Relaxed point defects in Ta4N5 (I4/m)

Each is one defect in a periodic cell, named by the atoms that it adds and removes. Nearby atoms may have rearranged, and its site needn't be the most stable one. Unless it was free, the lattice is the bulk crystal's, which may come from another functional.

One interstitial F atom (FN40Ta32), relaxed in LDA with the lattice free:
73
Lattice="-6.8078 6.8006 0.0528 6.8209 6.8138 0.0193 0.0275 6.7621 -8.4117" pbc="T T T"
Ta 0.738 8.676 -8.401
N 1.373 10.761 -8.377
Ta -0.644 11.635 -8.365
N 4.026 12.252 -8.379
Ta 1.975 12.841 -8.376
N 0.044 13.563 -8.373
N 6.813 13.561 -8.379
Ta 4.888 14.292 -8.369
Ta 0.75 15.501 -8.36
N -2.645 12.448 -8.315
Ta -4.903 12.872 -8.341
N -3.992 14.875 -8.348
N -1.311 16.37 -8.348
N 1.131 17.625 -8.307
Ta -0.752 18.433 -8.335
N -2.071 7.378 -6.281
Ta 2.722 8.223 -6.309
N 0.653 8.852 -6.285
Ta -1.444 9.44 -6.291
N -3.379 10.163 -6.285
Ta 1.492 10.874 -6.268
N -0.599 11.467 -6.261
N 6.203 11.492 -6.273
Ta 4.129 12.101 -6.254
N -4.69 12.925 -6.253
N 2.11 12.942 -6.252
N -2.054 14.2 -6.25
Ta 2.731 15.035 -6.258
N 0.659 15.648 -6.25
N 3.427 10.164 -6.246
Ta -5.318 10.857 -6.246
Ta -2.658 12.093 -6.249
Ta -1.441 16.273 -6.243
Ta -0.688 4.839 -4.19
Ta 1.951 6.027 -4.202
N 0.021 6.762 -4.179
Ta -1.915 7.484 -4.163
N 2.793 8.007 -4.224
N -3.997 8.068 -4.159
Ta 0.73 8.696 -4.166
N -1.296 9.539 -4.168
N 5.592 9.519 -4.216
Ta 0.767 15.482 -4.156
N -5.474 10.767 -4.145
N 1.308 10.798 -4.13
Ta -0.697 11.621 -4.131
N -2.758 12.241 -4.149
N 4.079 12.293 -4.115
Ta 1.974 12.849 -4.142
N 0.043 13.55 -4.133
Ta -1.885 14.258 -4.145
N 3.496 10.046 -2.542
Ta 1.471 4.07 -2.081
N -0.624 4.643 -2.079
N 2.089 6.132 -2.083
N -2.082 7.367 -2.059
N 4.731 7.384 -2.081
Ta 2.717 8.214 -2.135
N 0.661 8.862 -2.06
Ta 5.384 9.415 -2.129
Ta -2.694 5.178 -2.008
Ta -4.081 8.218 -2.034
N -6.151 8.834 -2.049
Ta -1.445 9.487 -2.046
N -3.397 10.166 -2.048
Ta 1.601 10.829 -2.005
N -0.58 11.478 -2.038
Ta -2.695 12.104 -2.045
N 2.157 12.904 -2.003
F 3.182 10.692 -0.546
N -1.297 2.765 -0.005
Ta -1.884 7.561 0.044
N 2.77 8.099 0.018
